Relaxed point defects in Ti4BN2 (Cmcm)

Each is one defect in a periodic cell, named by the atoms that it adds and removes. Nearby atoms may have rearranged, and its site needn't be the most stable one. Unless it was free, the lattice is the bulk crystal's, which may come from another functional.

Fe in place of one Ti atom (B14FeN28Ti55, net moment 2.2 μB), relaxed in r2SCAN:
98
Lattice="0 -9.8793 0 0 0 10.212 -10.6642 4.9397 0" pbc="T T T"
Ti -10.662 -4.932 0.004
Ti -7.62 -4.935 0.008
Ti -4.567 -4.941 0.004
Ti -1.51 -4.934 0.03
Ti -9.149 0.006 0.03
Ti -6.092 -0.001 0.004
Ti -3.039 0.005 0.008
N -6.095 -6.283 0.647
N -4.564 -1.343 0.647
N -1.519 -1.346 0.647
N -9.14 3.594 0.647
N -3.033 -6.281 0.653
N -10.662 -1.33 0.675
N -7.626 -1.341 0.653
Ti -4.567 -7.606 1.186
Ti -1.495 -7.594 1.193
Ti -9.164 -2.654 1.193
Ti -6.092 -2.666 1.186
Ti -3.031 -2.679 1.186
Ti -10.662 2.274 1.187
Ti -7.628 2.26 1.186
Ti -9.137 -5.516 2.554
Ti -6.098 -5.514 2.554
Ti -3.042 -5.509 2.554
B -10.662 -3.911 2.554
B -7.615 -3.89 2.554
B -4.555 -3.901 2.554
B -1.484 -3.934 2.554
Ti -7.617 -0.569 2.554
Ti -4.561 -0.575 2.554
Ti -1.522 -0.576 2.554
Fe -10.662 -0.518 2.554
B -9.175 1.005 2.555
B -6.104 1.038 2.554
B -3.044 1.05 2.554
Ti -4.567 -7.605 3.922
Ti -1.495 -7.594 3.914
Ti -9.164 -2.654 3.914
Ti -6.092 -2.666 3.921
Ti -3.031 -2.679 3.922
Ti -10.662 2.275 3.921
Ti -7.628 2.261 3.922
N -10.662 -1.329 4.433
N -6.095 -6.282 4.461
N -3.033 -6.281 4.455
N -7.626 -1.341 4.455
N -4.564 -1.343 4.461
N -1.519 -1.346 4.461
N -9.141 3.594 4.461
Ti -10.662 -4.931 5.102
Ti -7.62 -4.934 5.099
Ti -4.567 -4.94 5.103
Ti -1.51 -4.933 5.077
Ti -9.149 0.007 5.077
Ti -6.092 0 5.103
Ti -3.039 0.006 5.099
N -1.519 -8.527 5.744
N -9.141 -3.587 5.744
N -10.662 1.339 5.748
N -6.093 -3.595 5.75
N -3.039 -3.599 5.753
N -7.62 1.341 5.753
N -4.566 1.345 5.75
Ti -3.043 -7.208 6.285
Ti -10.662 -2.263 6.296
Ti -7.616 -2.268 6.285
Ti -4.564 -2.272 6.287
Ti -1.518 -2.269 6.292
Ti -9.141 2.671 6.292
Ti -6.095 2.668 6.287
B -7.615 -5.988 7.66
B -4.569 -5.987 7.66
B -1.521 -5.987 7.66
Ti -9.139 -4.359 7.66
Ti -6.092 -4.362 7.66
Ti -3.041 -4.368 7.66
B -9.138 -1.048 7.66
B -6.09 -1.048 7.66
B -3.044 -1.048 7.66
Ti -10.662 0.574 7.66
Ti -7.618 0.572 7.66
Ti -4.567 0.578 7.66
Ti -1.52 0.581 7.66
B -10.662 3.9 7.66
Ti -3.044 -7.208 9.035
Ti -10.662 -2.263 9.024
Ti -7.616 -2.269 9.035
Ti -4.564 -2.272 9.033
Ti -1.518 -2.269 9.028
Ti -9.141 2.671 9.028
Ti -6.095 2.668 9.033
N -1.519 -8.528 9.576
N -9.141 -3.588 9.576
N -6.093 -3.595 9.57
N -3.039 -3.599 9.567
N -10.662 1.338 9.572
N -7.62 1.34 9.567
N -4.566 1.345 9.57

Fe in place of one B atom (B13FeN28Ti56, net moment 1.9 μB), relaxed in r2SCAN:
98
Lattice="0 -9.8793 0 0 0 10.212 -10.6642 4.9397 0" pbc="T T T"
Ti -4.584 -4.936 0
Ti -6.08 0.004 0
N -6.1 -6.283 0.647
N -3.066 -6.265 0.633
N 0 -6.259 0.603
N -1.525 -1.36 0.628
N -7.598 -1.325 0.633
N -4.564 -1.344 0.647
N -9.139 3.58 0.628
Ti -1.532 -7.57 1.13
Ti -9.132 -2.631 1.13
Ti -4.568 -7.603 1.18
Ti -6.096 -2.664 1.18
Ti -3.053 -2.678 1.176
Ti 0 -2.687 1.167
Ti -7.611 2.262 1.176
Fe 0 -8.758 2.553
Ti -9.151 -5.597 2.553
Ti -6.123 -5.513 2.553
Ti -3.058 -5.511 2.553
Ti 0 -5.544 2.553
B -7.696 -3.878 2.553
B -4.6 -3.895 2.553
B -1.529 -3.892 2.553
Ti -1.513 -0.657 2.553
Ti -7.606 -0.571 2.553
Ti -4.541 -0.573 2.553
B -9.135 1.048 2.553
B -6.064 1.045 2.553
B -2.969 1.061 2.553
Ti -4.568 -7.603 3.926
Ti -6.096 -2.664 3.926
Ti -3.053 -2.678 3.93
Ti 0 -2.687 3.939
Ti -7.611 2.262 3.93
Ti -1.532 -7.57 3.976
Ti -9.132 -2.631 3.976
N -6.1 -6.283 4.459
N -3.066 -6.265 4.473
N 0 -6.259 4.503
N -1.525 -1.36 4.478
N -7.598 -1.325 4.473
N -4.564 -1.344 4.459
N -9.139 3.58 4.478
Ti -7.624 -4.947 5.123
Ti -4.584 -4.936 5.106
Ti -1.529 -4.931 5.108
Ti -9.135 0.009 5.108
Ti -6.08 0.004 5.106
Ti -3.04 -0.007 5.123
Ti 0 -0.018 5.148
N -1.524 -8.533 5.767
N -9.14 -3.593 5.767
N -6.096 -3.595 5.751
N -3.055 -3.599 5.758
N 0 -3.604 5.766
N -7.609 1.341 5.758
N -4.568 1.344 5.751
Ti -3.059 -7.206 6.297
Ti 0 -7.203 6.312
Ti -7.605 -2.267 6.297
Ti -4.573 -2.271 6.291
Ti -1.527 -2.284 6.302
Ti -9.137 2.655 6.302
Ti -6.091 2.668 6.291
B -7.614 -5.99 7.659
B -4.578 -5.987 7.659
B -1.531 -5.983 7.659
Ti -9.132 -4.371 7.659
Ti -6.098 -4.365 7.659
Ti -3.058 -4.371 7.659
Ti 0 -4.377 7.659
B -9.133 -1.043 7.659
B -6.087 -1.047 7.659
B -3.05 -1.05 7.659
B 0 -1.038 7.659
Ti -7.606 0.569 7.659
Ti -4.566 0.574 7.659
Ti -1.532 0.569 7.659
Ti -3.059 -7.206 9.021
Ti 0 -7.203 9.006
Ti -7.605 -2.267 9.021
Ti -4.573 -2.271 9.027
Ti -1.527 -2.284 9.016
Ti -9.137 2.655 9.016
Ti -6.091 2.668 9.027
N -1.524 -8.533 9.551
N -9.14 -3.593 9.551
N -6.096 -3.595 9.567
N -3.055 -3.599 9.56
N 0 -3.604 9.552
N -7.609 1.341 9.56
N -4.568 1.344 9.567
Ti -7.624 -4.947 10.195
Ti -1.529 -4.931 10.21
Ti -9.135 0.009 10.21
Ti -3.04 -0.007 10.195
Ti 0 -0.018 10.17

Fe in place of one N atom (B14FeN27Ti56), relaxed in r2SCAN:
98
Lattice="0 -9.8793 0 0 0 10.212 -10.6642 4.9397 0" pbc="T T T"
Ti 0 -9.868 0.001
Ti -1.546 -4.965 0.019
Ti -9.119 -0.025 0.019
N -6.094 -6.29 0.623
N -3.118 -6.296 0.625
N -7.546 -1.357 0.625
N -4.57 -1.35 0.623
N -1.536 -1.338 0.623
N -9.128 3.601 0.623
Ti -1.847 -7.788 1.146
Ti -8.817 -2.848 1.146
Ti -4.636 -7.632 1.164
Ti -6.028 -2.693 1.164
Ti -3.051 -2.665 1.163
Ti 0 -2.646 1.183
Ti -7.613 2.275 1.163
Fe 0 -6.76 1.388
B 0 -8.751 2.359
Ti -9.141 -5.523 2.538
Ti -6.085 -5.516 2.545
Ti -3.039 -5.485 2.537
B -1.583 -3.76 2.55
Ti -4.579 -0.577 2.545
Ti -1.524 -0.583 2.538
Ti -7.626 -0.545 2.537
B -9.081 1.18 2.55
B -4.572 -3.889 2.573
B -6.093 1.051 2.573
B -7.585 -3.939 2.719
B -3.079 1 2.719
Ti 0 -5.219 2.782
Ti -4.551 -7.589 3.905
Ti -1.497 -7.566 3.891
Ti -9.167 -2.627 3.891
Ti -6.113 -2.649 3.905
Ti -3.066 -2.635 3.924
Ti -7.598 2.305 3.924
Ti 0 -2.615 3.955
N -3.033 -6.254 4.442
N -7.631 -1.314 4.442
N -6.086 -6.263 4.454
N 0 -6.245 4.537
N -4.578 -1.323 4.454
N -1.529 -1.317 4.47
N -9.135 3.623 4.47
Ti -7.618 -4.901 5.034
Ti -3.047 0.039 5.034
Ti 0 -9.869 5.12
Ti -4.564 -4.917 5.07
Ti -6.1 0.023 5.07
Ti -1.538 -4.921 5.183
Ti -9.126 0.018 5.183
N -1.525 -8.519 5.721
N -9.139 -3.579 5.721
N -6.094 -3.58 5.726
N -4.57 1.36 5.726
N -3.056 -3.567 5.751
N 0 -3.567 5.784
N -7.608 1.372 5.751
Ti -3.039 -7.199 6.264
Ti 0 -7.215 6.311
Ti -7.625 -2.26 6.264
Ti -4.579 -2.257 6.28
Ti -1.525 -2.256 6.3
Ti -9.139 2.683 6.3
Ti -6.085 2.683 6.28
B -1.527 -5.997 7.634
Ti -9.135 -4.364 7.633
Ti -6.09 -4.366 7.624
Ti -3.047 -4.365 7.648
B -9.137 -1.057 7.634
Ti -7.617 0.575 7.648
Ti -4.574 0.573 7.624
Ti -1.529 0.576 7.633
B -7.615 -5.988 7.715
B -4.574 -5.982 7.653
Ti 0 -4.379 7.689
B -6.09 -1.042 7.653
B -3.05 -1.048 7.715
B 0 -1.042 7.653
Ti -3.085 -7.218 8.979
Ti -7.579 -2.278 8.979
Ti -4.561 -2.292 9.002
Ti -1.517 -2.286 9.025
Ti -6.104 2.648 9.002
Ti -9.147 2.654 9.025
Ti 0 -7.231 9.098
N -1.561 -8.564 9.524
N -9.103 -3.625 9.524
N -6.076 -3.612 9.537
N -4.588 1.328 9.537
N -3.035 -3.62 9.565
N 0 -3.641 9.607
N -7.629 1.32 9.565
Ti -7.58 -5.016 10.078
Ti -3.084 -0.076 10.078
Ti -4.575 -4.964 10.155
Ti -6.089 -0.024 10.155
